Relaxed structures from a DFT study of interstitial Na at the Si core of the basal 90° Shockley partial in SiC (P63mc)

They can include metastable forms and reference structures, such as a clean host or a free molecule. Learned potentials proposed many of the starting structures, and made any amorphous part.

The defect in the dipole's cell (C448NaSi448, charge +3), relaxed in r2SCAN:
897
Lattice="19.5527 -20.1928 -1.5565 17.7566 20.1928 1.5522 0 0 12.3107" pbc="T T T"
Si 8.976 -2.385 -0.184
C 8.89 -5.502 -0.062
C 17.587 -17.965 -0.003
Si 19.385 -17.338 -0.001
C 19.456 -15.448 -0.006
Si 15.945 -14.787 -0.004
Si 21.248 -14.822 -0.008
C 15.968 -12.904 -0.008
C 21.283 -12.921 -0.012
Si 14.206 -12.268 -0.007
Si 19.513 -12.286 -0.009
Si 24.853 -12.314 -0.02
C 14.203 -10.401 -0.011
C 19.519 -10.396 -0.011
C 24.864 -10.399 -0.015
Si 12.428 -9.785 -0.013
Si 17.741 -9.764 -0.01
Si 23.082 -9.76 -0.013
Si 28.434 -9.771 -0.018
C 12.41 -7.915 -0.018
C 17.719 -7.873 -0.01
C 23.075 -7.845 -0.012
C 28.444 -7.833 -0.013
Si 8.883 -7.348 -0.034
Si 14.169 -7.28 -0.012
Si 19.486 -7.243 -0.01
Si 24.855 -7.209 -0.012
Si 30.242 -7.227 -0.016
C 14.129 -5.406 -0.009
C 19.434 -5.352 -0.01
C 24.828 -5.285 -0.01
C 30.276 -5.297 -0.018
Si 10.645 -4.885 -0.019
Si 5.412 -4.81 -0.02
Si 15.871 -4.748 -0.007
Si 21.194 -4.71 -0.012
Si 32.121 -4.744 -0.007
Si 26.614 -4.64 0.021
C 10.654 -3.055 -0.009
C 5.494 -2.925 -0.017
C 15.772 -2.858 -0.001
C 21.081 -2.812 -0.015
C 32.263 -2.836 -0.002
Si 13.985 -2.254 0.003
Si 30.536 -2.259 0.002
Si 3.797 -2.238 0.014
Si 19.254 -2.199 -0.008
Si 24.618 -2.123 0.005
C 13.783 -0.367 0.027
C 19.05 -0.313 -0.005
C 36.019 -0.306 0.004
C 30.77 -0.245 0
C 26.559 -2.674 0.067
C 4.058 -0.345 0.075
Si 5.938 0.244 0.125
Si 11.989 0.228 0.071
Si 27.056 0.656 0.44
Si 9.406 0.204 1.202
C 8.074 -3.026 1.363
Si 25.004 0.557 1.428
C 8.967 2.095 1.414
C 20.236 -17.98 1.541
C 22.12 -15.466 1.532
C 16.806 -15.432 1.533
Si 23.923 -14.852 1.523
Si 18.589 -14.805 1.532
C 13.324 -12.88 1.531
C 18.622 -12.912 1.529
C 23.953 -12.939 1.522
Si 16.858 -12.277 1.53
Si 22.179 -12.297 1.526
C 11.547 -10.407 1.528
C 16.858 -10.398 1.528
C 22.19 -10.395 1.527
C 27.539 -10.41 1.521
Si 9.771 -9.799 1.524
Si 15.083 -9.773 1.529
Si 20.407 -9.763 1.528
Si 25.76 -9.761 1.523
C 9.764 -7.94 1.512
C 15.061 -7.893 1.526
C 20.39 -7.862 1.529
C 25.762 -7.832 1.526
Si 11.528 -7.321 1.526
Si 16.822 -7.256 1.529
Si 22.164 -7.23 1.528
Si 27.549 -7.201 1.53
C 6.258 -5.454 1.517
C 11.509 -5.463 1.529
C 16.771 -5.372 1.531
C 22.117 -5.331 1.527
C 27.559 -5.264 1.539
Si 8.031 -4.874 1.458
Si 13.24 -4.786 1.529
Si 18.522 -4.727 1.53
Si 23.885 -4.684 1.528
Si 29.39 -4.676 1.534
C 2.895 -2.871 1.544
C 13.167 -2.896 1.541
C 18.41 -2.833 1.532
C 23.772 -2.782 1.529
C 29.472 -2.752 1.529
Si 6.376 -2.357 1.528
Si 11.395 -2.31 1.526
Si 16.604 -2.217 1.54
Si 21.924 -2.177 1.528
C 21.693 -0.291 1.523
C 33.402 -0.294 1.543
Si 19.881 0.332 1.536
Si 35.204 0.338 1.547
C 14.379 2.177 1.55
C 19.718 2.222 1.539
Si 5.187 2.797 1.546
Si 10.751 2.755 1.515
Si 16.146 2.822 1.545
Si 21.452 2.873 1.539
C 5.249 4.697 1.537
C 10.686 4.659 1.531
C 16.064 4.712 1.542
C 21.39 4.753 1.543
C 31.921 4.783 1.55
Si 7.058 5.305 1.509
Si 12.467 5.312 1.539
Si 17.831 5.356 1.542
C 7.077 7.229 1.526
C 12.443 7.224 1.54
C 17.796 7.251 1.543
C 23.115 7.289 1.547
C 28.423 7.328 1.545
Si 10.654 7.847 1.537
Si 16.01 7.867 1.543
Si 21.335 7.894 1.544
Si 26.646 7.928 1.549
C 10.658 9.769 1.541
C 16.008 9.762 1.544
C 21.328 9.768 1.543
C 26.642 9.781 1.539
Si 14.231 10.393 1.544
Si 19.556 10.397 1.544
Si 24.865 10.391 1.54
C 14.255 12.303 1.547
C 19.573 12.287 1.546
C 24.866 12.254 1.536
Si 16.047 12.921 1.548
Si 21.349 12.901 1.543
C 21.392 14.782 1.545
Si 33.169 -2.193 1.558
Si 27.636 -2.121 1.637
C 11.155 -0.421 1.592
C 1.35 -0.317 1.558
C 16.39 -0.332 1.557
Si 3.161 0.303 1.572
Si 14.565 0.285 1.583
Si 29.975 0.427 1.593
C 3.355 2.195 1.555
C 30.09 2.297 1.569
C 24.89 2.406 1.554
Si 31.873 2.91 1.562
Si 26.634 3.038 1.62
C 26.655 4.87 1.577
Si 23.133 5.418 1.551
Si 28.419 5.475 1.556
C 16.104 14.82 1.551
Si 17.904 15.445 1.552
C 18.016 17.344 1.559
Si 16.278 17.988 1.559
C 28.14 -0.208 1.72
C 6.747 -0.521 1.76
C 8.278 -0.526 2.473
Si 8.81 -2.356 2.907
Si 8.882 -7.335 3.046
C 8.879 -5.478 3.021
Si 10.618 -4.829 3.05
Si 24.663 -2.125 3.04
C 24.392 -0.239 3.003
Si 7.943 2.718 2.972
C 7.954 4.641 3.026
C 17.576 -17.965 3.075
Si 19.375 -17.339 3.076
C 19.452 -15.448 3.072
Si 15.952 -14.777 3.072
Si 21.245 -14.822 3.069
C 15.975 -12.898 3.07
C 21.281 -12.921 3.066
Si 14.209 -12.271 3.071
Si 19.512 -12.287 3.068
Si 24.855 -12.316 3.058
C 14.205 -10.404 3.068
C 19.518 -10.396 3.068
C 24.866 -10.4 3.062
Si 12.431 -9.79 3.066
Si 17.74 -9.766 3.068
Si 23.083 -9.76 3.065
Si 28.433 -9.77 3.062
C 12.417 -7.926 3.06
C 17.718 -7.875 3.068
C 23.075 -7.846 3.066
C 28.443 -7.833 3.069
Si 14.171 -7.282 3.064
Si 19.486 -7.243 3.068
Si 24.855 -7.209 3.065
Si 30.238 -7.22 3.074
C 14.132 -5.407 3.064
C 19.433 -5.353 3.068
C 24.83 -5.29 3.064
C 30.267 -5.291 3.083
Si 5.413 -4.816 3.067
Si 15.871 -4.746 3.07
Si 21.193 -4.711 3.066
Si 32.099 -4.712 3.078
Si 26.616 -4.642 3.072
C 5.5 -2.939 3.075
C 10.576 -2.936 3.056
C 15.768 -2.854 3.076
C 21.077 -2.816 3.066
C 32.194 -2.808 3.084
C 26.564 -2.696 3.076
Si 3.792 -2.247 3.084
Si 13.976 -2.247 3.084
Si 19.254 -2.2 3.071
Si 30.43 -2.121 3.085
C 13.697 -0.366 3.139
C 3.974 -0.349 3.115
C 19.047 -0.315 3.07
C 30.835 -0.252 3.052
C 36.017 -0.305 3.095
Si 5.77 0.241 3.149
Si 0.522 0.322 3.105
Si 17.239 0.312 3.084
Si 22.526 0.367 3.05
Si 32.587 0.363 3.08
C 6.069 2.131 3.07
C 11.66 2.119 3.086
C 17.066 2.204 3.081
C 22.342 2.251 3.08
C 32.714 2.253 3.087
C 27.521 2.39 3.144
Si 2.496 2.832 3.098
Si 13.449 2.781 3.089
Si 18.814 2.846 3.077
Si 34.497 2.876 3.087
Si 24.045 2.95 3.105
Si 29.273 3.017 3.106
C 13.375 4.68 3.08
C 18.736 4.731 3.079
C 24.021 4.812 3.101
C 29.297 4.857 3.087
Si 9.758 5.275 3.065
Si 15.153 5.333 3.082
Si 20.49 5.38 3.081
Si 31.071 5.447 3.089
Si 25.767 5.468 3.111
C 9.757 7.206 3.075
C 15.121 7.237 3.082
C 20.46 7.265 3.082
C 25.765 7.323 3.092
Si 7.978 7.857 3.069
Si 13.332 7.854 3.081
Si 18.679 7.88 3.081
Si 23.986 7.917 3.086
Si 29.309 7.929 3.085
C 13.333 9.763 3.083
C 18.672 9.765 3.082
C 23.981 9.776 3.08
Si 11.555 10.407 3.081
Si 16.899 10.395 3.083
Si 22.208 10.396 3.081
C 11.573 12.336 3.086
C 16.921 12.295 3.086
C 22.217 12.273 3.081
Si 13.376 12.93 3.089
Si 18.704 12.916 3.086
Si 23.991 12.873 3.074
C 13.427 14.834 3.096
C 18.758 14.807 3.09
Si 20.546 15.427 3.087
Si 15.242 15.453 3.094
C 15.358 17.356 3.102
Si 18.924 17.978 3.101
Si 11.818 0.219 3.187
Si 27.871 0.585 3.447
Si 8.342 0.214 4.294
C 8.06 -3.006 4.497
Si 29.971 0.544 4.492
C 8.796 2.081 4.504
C 20.23 -17.979 4.614
C 22.118 -15.464 4.606
C 16.801 -15.436 4.612
Si 23.921 -14.851 4.598
Si 18.587 -14.807 4.611
C 13.319 -12.89 4.61
C 18.62 -12.914 4.608
C 23.952 -12.939 4.597
Si 16.857 -12.278 4.609
Si 22.178 -12.297 4.603
C 11.548 -10.409 4.605
C 16.857 -10.398 4.608
C 22.189 -10.395 4.604
C 27.538 -10.412 4.597
Si 9.772 -9.801 4.599
Si 15.083 -9.772 4.607
Si 20.408 -9.762 4.606
Si 25.759 -9.762 4.601
C 9.765 -7.942 4.585
C 15.06 -7.892 4.605
C 20.391 -7.861 4.606
C 25.76 -7.833 4.604
Si 11.527 -7.319 4.59
Si 16.821 -7.256 4.606
Si 22.166 -7.228 4.605
Si 27.544 -7.195 4.608
C 6.259 -5.46 4.599
C 11.507 -5.457 4.582
C 16.769 -5.372 4.608
C 22.123 -5.325 4.604
C 27.536 -5.25 4.617
Si 8.023 -4.865 4.557
Si 13.247 -4.797 4.603
Si 18.52 -4.728 4.607
Si 23.896 -4.676 4.602
Si 29.341 -4.621 4.607
C 2.897 -2.865 4.626
C 13.181 -2.918 4.612
C 18.407 -2.835 4.609
C 23.805 -2.765 4.593
C 29.338 -2.631 4.605
Si 11.415 -2.363 4.626
Si 6.381 -2.298 4.611
Si 16.604 -2.217 4.615
Si 21.936 -2.176 4.599
Si 33.143 -2.183 4.62
C 16.403 -0.332 4.622
C 21.693 -0.293 4.582
C 33.369 -0.287 4.628
Si 14.59 0.287 4.639
Si 19.879 0.331 4.602
Si 35.174 0.338 4.63
Si 25.097 0.4 4.589
C 3.369 2.189 4.639
C 14.394 2.179 4.622
C 19.712 2.221 4.616
C 24.948 2.293 4.627
C 30.139 2.39 4.627
Si 10.682 2.683 4.599
Si 5.206 2.782 4.631
Si 16.154 2.825 4.62
Si 21.444 2.873 4.616
Si 31.895 2.944 4.625
C 10.653 4.618 4.61
C 5.256 4.687 4.617
C 16.069 4.713 4.619
C 21.386 4.754 4.62
C 26.655 4.844 4.647
C 31.938 4.808 4.624
Si 7.064 5.292 4.588
Si 12.45 5.292 4.616
Si 17.833 5.358 4.619
Si 23.125 5.431 4.626
Si 28.419 5.462 4.633
C 7.079 7.221 4.604
C 12.434 7.213 4.618
C 17.798 7.251 4.62
C 23.11 7.298 4.624
C 28.422 7.321 4.626
Si 10.652 7.848 4.614
Si 16.012 7.867 4.62
Si 21.332 7.898 4.622
Si 26.647 7.929 4.627
C 10.657 9.769 4.618
C 16.008 9.763 4.622
C 21.326 9.771 4.62
C 26.642 9.781 4.617
Si 14.232 10.395 4.622
Si 19.555 10.398 4.622
Si 24.866 10.393 4.618
C 14.256 12.304 4.627
C 19.572 12.287 4.624
C 24.867 12.259 4.613
Si 16.047 12.922 4.627
Si 21.348 12.9 4.622
C 16.104 14.819 4.632
C 21.391 14.78 4.624
Si 17.904 15.446 4.631
C 18.017 17.346 4.64
Si 16.277 17.989 4.644
Si 27.382 -2.073 4.662
C 6.596 -0.402 4.69
C 1.364 -0.318 4.652
Si 3.188 0.298 4.674
Si 26.65 2.994 4.664
C 11.024 -0.534 4.836
C 26.874 -0.234 4.775
C 9.483 -0.554 5.513
Si 8.976 -2.385 5.971
C 19.452 -15.45 6.15
Si 15.941 -14.79 6.148
Si 21.246 -14.823 6.147
C 15.966 -12.906 6.147
C 21.282 -12.922 6.143
Si 14.204 -12.272 6.146
Si 19.512 -12.287 6.145
Si 24.853 -12.315 6.135
C 14.202 -10.404 6.145
C 19.519 -10.397 6.144
C 24.864 -10.4 6.139
Si 12.428 -9.786 6.143
Si 17.741 -9.765 6.145
Si 23.082 -9.761 6.142
Si 28.434 -9.773 6.137
C 12.41 -7.916 6.137
C 17.718 -7.874 6.145
C 23.074 -7.847 6.144
C 28.444 -7.838 6.141
Si 8.883 -7.348 6.121
Si 14.169 -7.281 6.144
Si 19.486 -7.243 6.145
Si 24.854 -7.21 6.143
Si 30.237 -7.221 6.136
C 8.89 -5.502 6.093
C 14.129 -5.406 6.146
C 19.433 -5.352 6.145
C 24.826 -5.289 6.146
C 30.262 -5.294 6.132
Si 10.645 -4.885 6.137
Si 5.413 -4.81 6.136
Si 15.871 -4.748 6.148
Si 21.192 -4.711 6.142
Si 32.087 -4.703 6.144
C 10.654 -3.055 6.146
C 5.495 -2.925 6.139
C 21.077 -2.813 6.137
C 32.164 -2.79 6.144
Si 19.253 -2.199 6.146
Si 30.382 -2.122 6.128
C 19.05 -0.313 6.15
C 24.245 -0.257 6.105
C 30.643 -0.223 6.097
Si 22.478 0.359 6.13
Si 32.501 0.374 6.13
C 11.687 2.12 6.142
C 22.337 2.25 6.15
Si 7.955 2.722 6.091
Si 24.043 2.951 6.145
C 7.957 4.644 6.126
Si 9.759 5.279 6.144
Si 7.978 7.856 6.145
C 17.574 -17.966 6.151
Si 19.378 -17.34 6.152
Si 26.613 -4.641 6.171
C 15.772 -2.858 6.154
C 26.56 -2.695 6.222
Si 13.985 -2.254 6.158
Si 3.798 -2.238 6.169
Si 24.632 -2.123 6.158
C 13.783 -0.367 6.182
C 4.059 -0.345 6.231
C 36.005 -0.306 6.166
Si 11.988 0.228 6.226
Si 0.507 0.324 6.178
Si 17.23 0.312 6.164
C 6.1 2.141 6.186
C 17.062 2.203 6.161
C 32.697 2.254 6.164
C 27.504 2.362 6.215
Si 2.491 2.834 6.171
Si 13.461 2.793 6.152
Si 18.812 2.844 6.157
Si 34.488 2.872 6.164
Si 29.264 2.962 6.169
C 13.38 4.687 6.155
C 18.735 4.73 6.158
C 24.02 4.812 6.156
C 29.288 4.822 6.172
Si 15.156 5.337 6.156
Si 20.489 5.379 6.159
Si 31.062 5.433 6.162
Si 25.767 5.464 6.172
C 9.758 7.208 6.151
C 15.122 7.238 6.158
C 20.46 7.265 6.16
C 25.765 7.32 6.166
Si 13.333 7.853 6.156
Si 18.678 7.88 6.16
Si 23.986 7.916 6.162
Si 29.309 7.928 6.162
C 13.334 9.761 6.158
C 18.672 9.765 6.161
C 23.982 9.776 6.157
Si 11.557 10.404 6.158
Si 16.899 10.395 6.161
Si 22.208 10.396 6.159
C 11.577 12.328 6.161
C 16.922 12.295 6.165
C 22.218 12.272 6.159
Si 13.374 12.937 6.165
Si 18.704 12.917 6.164
Si 23.992 12.87 6.154
C 13.423 14.843 6.17
C 18.759 14.808 6.168
Si 20.546 15.43 6.166
Si 15.235 15.457 6.17
C 15.342 17.36 6.176
Si 18.925 17.978 6.182
Si 5.939 0.244 6.281
Si 27.165 0.552 6.468
Si 9.406 0.204 7.357
C 8.075 -3.027 7.519
Si 8.031 -4.874 7.613
Si 25.046 0.558 7.573
C 8.967 2.095 7.569
C 20.233 -17.98 7.693
C 22.119 -15.466 7.687
C 16.802 -15.433 7.689
Si 23.922 -14.852 7.678
Si 18.589 -14.805 7.687
C 13.319 -12.89 7.687
C 18.62 -12.913 7.685
C 23.952 -12.94 7.677
Si 16.856 -12.279 7.684
Si 22.179 -12.297 7.681
C 11.547 -10.41 7.683
C 16.857 -10.399 7.684
C 22.189 -10.396 7.681
C 27.539 -10.412 7.676
Si 9.771 -9.801 7.679
Si 15.083 -9.774 7.683
Si 20.407 -9.764 7.683
Si 25.759 -9.764 7.678
C 9.764 -7.941 7.667
C 15.061 -7.894 7.682
C 20.388 -7.864 7.684
C 25.76 -7.837 7.681
Si 11.529 -7.321 7.682
Si 16.821 -7.256 7.684
Si 22.162 -7.232 7.682
Si 27.548 -7.21 7.682
C 6.259 -5.454 7.672
C 11.509 -5.463 7.685
C 16.77 -5.372 7.686
C 22.113 -5.333 7.682
C 27.557 -5.28 7.688
Si 13.24 -4.785 7.684
Si 18.521 -4.728 7.685
Si 23.88 -4.688 7.679
Si 29.386 -4.682 7.684
C 2.894 -2.871 7.699
C 13.167 -2.896 7.696
C 18.408 -2.834 7.686
C 23.757 -2.785 7.673
C 29.45 -2.769 7.689
Si 6.377 -2.357 7.683
Si 11.396 -2.31 7.681
Si 16.603 -2.217 7.695
Si 21.916 -2.178 7.678
Si 33.121 -2.192 7.686
Si 27.652 -2.137 7.711
C 11.155 -0.421 7.747
C 1.349 -0.318 7.712
C 16.388 -0.332 7.712
C 21.685 -0.292 7.679
C 33.33 -0.289 7.677
Si 3.161 0.303 7.727
Si 14.564 0.284 7.737
Si 19.876 0.331 7.691
Si 35.171 0.34 7.695
Si 29.917 0.411 7.667
C 3.355 2.194 7.71
C 14.378 2.177 7.705
C 19.717 2.222 7.695
C 30.079 2.283 7.71
C 24.897 2.402 7.7
Si 5.186 2.796 7.702
Si 10.751 2.755 7.671
Si 16.146 2.822 7.7
Si 21.451 2.874 7.691
Si 31.862 2.904 7.696
Si 26.632 3.034 7.715
C 5.248 4.697 7.692
C 10.686 4.658 7.686
C 16.064 4.712 7.697
C 21.39 4.754 7.698
C 31.915 4.777 7.704
C 26.656 4.864 7.722
Si 7.057 5.305 7.664
Si 12.467 5.312 7.694
Si 17.83 5.357 7.697
Si 23.133 5.417 7.702
Si 28.42 5.467 7.703
C 7.076 7.228 7.681
C 12.443 7.224 7.695
C 17.796 7.251 7.698
C 23.115 7.289 7.701
C 28.424 7.322 7.702
Si 10.654 7.846 7.692
Si 16.01 7.867 7.698
Si 21.335 7.894 7.699
Si 26.647 7.927 7.703
C 10.658 9.768 7.695
C 16.007 9.763 7.699
C 21.328 9.768 7.698
C 26.643 9.78 7.694
Si 14.231 10.395 7.699
Si 19.557 10.397 7.699
Si 24.865 10.39 7.696
C 14.254 12.305 7.702
C 19.574 12.287 7.701
C 24.866 12.254 7.691
Si 16.045 12.923 7.703
Si 21.35 12.901 7.699
C 16.101 14.821 7.708
C 21.393 14.781 7.701
Si 17.9 15.447 7.708
C 18.009 17.346 7.716
Si 16.266 17.989 7.714
C 28.163 -0.261 7.814
C 6.748 -0.522 7.915
C 8.279 -0.526 8.628
Si 8.81 -2.356 9.062
Si 7.944 2.717 9.127
C 17.578 -17.964 9.229
Si 19.38 -17.337 9.23
C 19.452 -15.448 9.226
Si 15.955 -14.776 9.229
Si 21.246 -14.821 9.224
C 15.972 -12.899 9.226
C 21.281 -12.921 9.221
Si 14.206 -12.273 9.226
Si 19.512 -12.286 9.223
Si 24.855 -12.317 9.213
C 14.204 -10.406 9.223
C 19.518 -10.396 9.223
C 24.865 -10.401 9.218
Si 12.43 -9.79 9.221
Si 17.74 -9.766 9.223
Si 23.082 -9.763 9.22
Si 28.433 -9.772 9.217
C 12.417 -7.926 9.215
C 17.717 -7.875 9.223
C 23.072 -7.85 9.221
C 28.443 -7.837 9.224
Si 8.883 -7.335 9.201
Si 14.171 -7.282 9.219
Si 19.485 -7.244 9.223
Si 24.851 -7.217 9.219
Si 30.24 -7.229 9.225
C 8.879 -5.478 9.176
C 14.132 -5.407 9.219
C 19.431 -5.354 9.224
C 24.822 -5.3 9.217
C 30.269 -5.306 9.233
Si 5.413 -4.816 9.221
Si 10.618 -4.829 9.205
Si 15.871 -4.746 9.225
Si 21.191 -4.713 9.221
Si 26.606 -4.669 9.205
Si 32.096 -4.717 9.229
C 5.5 -2.939 9.23
C 10.576 -2.936 9.212
C 15.768 -2.854 9.232
C 21.074 -2.817 9.22
C 32.184 -2.801 9.241
C 26.523 -2.723 9.156
Si 3.792 -2.247 9.238
Si 13.976 -2.247 9.24
Si 19.251 -2.2 9.226
Si 30.404 -2.169 9.238
Si 24.632 -2.132 9.177
C 19.041 -0.315 9.225
C 30.707 -0.255 9.22
C 36.007 -0.304 9.236
C 24.387 -0.238 9.158
Si 17.236 0.312 9.239
Si 22.516 0.369 9.2
Si 32.598 0.381 9.225
C 6.069 2.131 9.225
C 11.66 2.119 9.242
C 17.065 2.204 9.236
C 22.344 2.252 9.233
C 32.7 2.26 9.245
Si 13.449 2.781 9.245
Si 18.813 2.847 9.232
Si 34.501 2.88 9.24
Si 24.045 2.952 9.247
Si 29.268 2.982 9.225
C 7.954 4.641 9.182
C 13.375 4.68 9.235
C 18.736 4.731 9.235
C 29.287 4.825 9.245
Si 9.758 5.275 9.22
Si 15.153 5.333 9.237
Si 20.49 5.38 9.236
Si 31.062 5.437 9.238
C 9.757 7.206 9.23
C 15.121 7.237 9.237
C 20.46 7.265 9.237
C 25.765 7.319 9.245
Si 7.978 7.856 9.224
Si 13.332 7.854 9.236
Si 18.678 7.88 9.237
Si 23.987 7.915 9.24
Si 29.307 7.927 9.24
C 13.332 9.763 9.237
C 18.672 9.765 9.238
C 23.982 9.775 9.235
Si 11.555 10.407 9.234
Si 16.899 10.396 9.238
Si 22.209 10.396 9.237
C 11.572 12.335 9.236
C 16.922 12.295 9.24
C 22.218 12.273 9.237
Si 13.371 12.939 9.239
Si 18.704 12.916 9.24
Si 23.991 12.872 9.23
C 13.416 14.848 9.241
C 18.759 14.807 9.244
Si 20.546 15.427 9.242
Si 15.231 15.459 9.244
C 15.329 17.365 9.25
C 13.697 -0.366 9.295
C 3.976 -0.349 9.269
Si 5.771 0.241 9.304
Si 11.818 0.219 9.343
Si 0.519 0.322 9.253
Si 27.496 0.579 9.302
C 27.496 2.377 9.278
Si 2.495 2.832 9.251
C 24.022 4.811 9.253
Si 25.768 5.463 9.258
Si 18.922 17.978 9.253
Si 8.342 0.214 10.45
C 9.765 -7.942 10.74
Si 11.527 -7.319 10.745
C 11.507 -5.457 10.738
Si 8.023 -4.865 10.712
C 8.06 -3.006 10.652
C 23.801 -2.767 10.745
Si 27.261 -2.173 10.722
C 21.685 -0.293 10.733
Si 25.068 0.422 10.742
Si 30.385 0.612 10.746
C 8.796 2.081 10.659
Si 7.065 5.291 10.743
C 20.234 -17.978 10.768
C 22.119 -15.464 10.761
C 16.806 -15.431 10.767
Si 23.922 -14.85 10.753
Si 18.592 -14.804 10.767
C 13.319 -12.889 10.767
C 18.621 -12.912 10.763
C 23.952 -12.939 10.753
Si 16.857 -12.277 10.765
Si 22.179 -12.297 10.759
C 11.548 -10.409 10.759
C 16.857 -10.398 10.763
C 22.189 -10.395 10.76
C 27.538 -10.412 10.753
Si 9.771 -9.801 10.754
Si 15.083 -9.772 10.761
Si 20.407 -9.762 10.761
Si 25.759 -9.763 10.757
C 15.06 -7.892 10.76
C 20.391 -7.861 10.761
C 25.759 -7.834 10.759
Si 16.821 -7.256 10.761
Si 22.165 -7.229 10.76
Si 27.542 -7.198 10.762
C 6.259 -5.46 10.754
C 16.77 -5.372 10.763
C 22.122 -5.327 10.76
C 27.534 -5.246 10.768
Si 13.247 -4.797 10.759
Si 18.521 -4.728 10.763
Si 23.894 -4.681 10.756
Si 29.353 -4.652 10.758
C 2.897 -2.865 10.779
C 13.181 -2.918 10.768
C 18.408 -2.834 10.766
C 29.382 -2.698 10.763
Si 11.415 -2.363 10.781
Si 6.38 -2.298 10.766
Si 16.604 -2.217 10.771
Si 21.929 -2.176 10.752
Si 33.167 -2.194 10.759
C 6.596 -0.402 10.845
C 1.364 -0.318 10.801
C 16.402 -0.332 10.778
C 33.374 -0.287 10.773
Si 3.189 0.298 10.826
Si 14.589 0.287 10.795
Si 19.873 0.331 10.755
Si 35.193 0.34 10.778
C 3.369 2.189 10.793
C 14.394 2.18 10.778
C 19.712 2.222 10.77
C 24.942 2.299 10.783
C 30.11 2.373 10.792
Si 10.682 2.683 10.754
Si 5.207 2.782 10.785
Si 16.154 2.825 10.775
Si 21.445 2.875 10.77
Si 26.642 3.001 10.831
Si 31.921 2.963 10.789
C 10.653 4.618 10.765
C 5.256 4.687 10.772
C 16.069 4.713 10.774
C 21.387 4.755 10.775
C 26.655 4.841 10.797
C 31.929 4.81 10.783
Si 12.45 5.292 10.771
Si 17.833 5.358 10.774
Si 23.127 5.43 10.78
Si 28.418 5.455 10.791
C 7.079 7.22 10.759
C 12.435 7.213 10.773
C 17.798 7.251 10.776
C 23.111 7.297 10.779
C 28.423 7.314 10.78
Si 10.652 7.847 10.769
Si 16.012 7.867 10.775
Si 21.333 7.897 10.777
Si 26.647 7.925 10.781
C 10.658 9.769 10.772
C 16.008 9.763 10.776
C 21.326 9.77 10.776
C 26.643 9.778 10.772
Si 14.232 10.395 10.775
Si 19.556 10.398 10.777
Si 24.866 10.392 10.773
C 14.255 12.305 10.775
C 19.573 12.287 10.779
C 24.867 12.258 10.768
Si 16.047 12.923 10.778
Si 21.348 12.9 10.777
C 16.103 14.822 10.78
C 21.392 14.78 10.778
Si 17.903 15.447 10.783
C 18.013 17.348 10.789
Si 16.271 17.989 10.785
C 26.935 -0.21 10.853
C 11.024 -0.534 10.991
C 9.483 -0.554 11.669
Na 28.722 -0.857 11.963
Si 7.954 2.722 12.247
C 24.243 -0.258 12.252
Si 0.516 0.324 12.329
Si 17.231 0.312 12.32
Si 22.47 0.36 12.275
Si 32.617 0.381 12.334
C 6.1 2.141 12.341
C 11.687 2.12 12.297
C 17.063 2.203 12.317
C 22.337 2.25 12.303
C 32.711 2.262 12.324
Si 2.493 2.835 12.326
Si 13.461 2.793 12.308
Si 18.813 2.844 12.313
Si 34.507 2.881 12.325
Si 24.04 2.957 12.311
C 7.957 4.644 12.281
C 13.38 4.687 12.311
C 18.736 4.73 12.314
C 24.02 4.813 12.312
C 29.289 4.82 12.33
Si 9.759 5.279 12.3
Si 15.156 5.337 12.311
Si 20.49 5.379 12.315
Si 31.06 5.437 12.329
Si 25.769 5.461 12.335
C 9.758 7.208 12.307
C 15.123 7.238 12.313
C 20.461 7.264 12.315
C 25.766 7.317 12.321
Si 7.978 7.856 12.301
Si 13.333 7.853 12.311
Si 18.678 7.879 12.315
Si 23.987 7.914 12.318
Si 29.308 7.929 12.317
C 13.335 9.761 12.313
C 18.672 9.765 12.316
C 23.982 9.775 12.313
Si 11.557 10.402 12.313
Si 16.899 10.395 12.316
Si 22.209 10.395 12.314
C 11.578 12.325 12.316
C 16.921 12.296 12.318
C 22.218 12.272 12.314
Si 13.378 12.928 12.315
Si 18.704 12.917 12.318
Si 23.992 12.87 12.309
C 13.431 14.833 12.316
C 18.758 14.808 12.321
Si 20.546 15.43 12.32
Si 15.243 15.453 12.321
C 15.356 17.359 12.325
Si 18.925 17.979 12.333
C 27.492 2.399 12.386
Si 29.251 2.966 12.367
